Ga2Br4ICl (Cm)

This crystal was modelled from ScBr2I (C2/m; itself a constructed crystal) by replacing 50% of the I by Cl in an ordered pattern, then replacing Sc by Ga.

How was it computed?
VASP relaxed the cell in HSE06+D3, with PBE PAW potentials (Cl, Ga_d, Br, I_GW), a 450 eV cutoff, Gaussian smearing of 0.02 eV, 25% exact exchange screened at 0.2 1/Å, and energies, forces and stresses corrected to twice the k-points along each axis by r2SCAN's change. A copy was also relaxed with r2SCAN+D3(BJ) (our DFT code).

Computing times, on virtual CPUs of a shared AMD EPYC server
Method | k-points | One run
HSE06+D3 (VASP) | 2×2×2 | not given
r2SCAN+D3(BJ) (our DFT code) | 5×5×4 | 71 s on 1 CPU
r2SCAN+rVV10 (our DFT code) | 5×5×4 | 61 s on 1 CPU
DD-r2SCANH (our DFT code) | 3×3×2 | 83 s on 1 CPU
One run is the wall time to compute the 8-atom cell from scratch, at fixed geometry with those k-points, plus any analysis of its bands, orbitals and charges, which differs between methods. One run of DD-r2SCANH (our DFT code) leaves out the run for its permittivity. Semilocal runs correct the energies, forces and stresses of HSE06+D3 (VASP) for a coarse k-mesh, and a single run's time leaves them out.

Spin-orbit coupling is left out of the properties listed below, though the crystal holds I. The formation energy's elemental references include the Br2 molecule and the I2 molecule. HSE06+D3 (VASP): In tests on layered crystals, this functional mostly had a layer's own lattice within 1%, but put the layers 2 to 3% too far apart. The HSE06+D3 k-mesh is coarse, which can put its gap about 0.1 eV off.

Where are the atoms?
The crystal is monoclinic (Cm). Its primitive cell in POSCAR format:
Ga2Br4ICl
1.0
3.2398 -5.6102 -0.0418
3.2398 5.6102 -0.0418
-2.1319 0 6.499
Ga Br Cl I
2 4 1 1
Direct
0.8389 0.172 0.0033
0.172 0.8389 0.0033
0.9497 0.5796 0.233
0.0831 0.4274 0.7852
0.4274 0.0831 0.7852
0.5796 0.9497 0.233
0.1937 0.1937 0.2097
0.7555 0.7555 0.7474

What does the calculation predict?
Property | HSE06+D3 | r2SCAN+D3(BJ)
Band gap (eV) | 3.21 | 2.40
Formation energy (eV/atom) | n/a | −1.054
Volume per atom (Å³) | 29.41 | 28.48

In HSE06+D3 the gap is indirect; the valence edge is mainly I p and Br p; the conduction edge is mainly Ga s and Br p. The hybrid DD-r2SCANH in our DFT code disagrees on the band gap, giving 4.11 eV. rVV10 in our DFT code disagrees on the band gap, giving 1.58 eV.

What is known of its stability?
At 0 K, HSE06+D3 finds no imaginary vibration at the zone centre.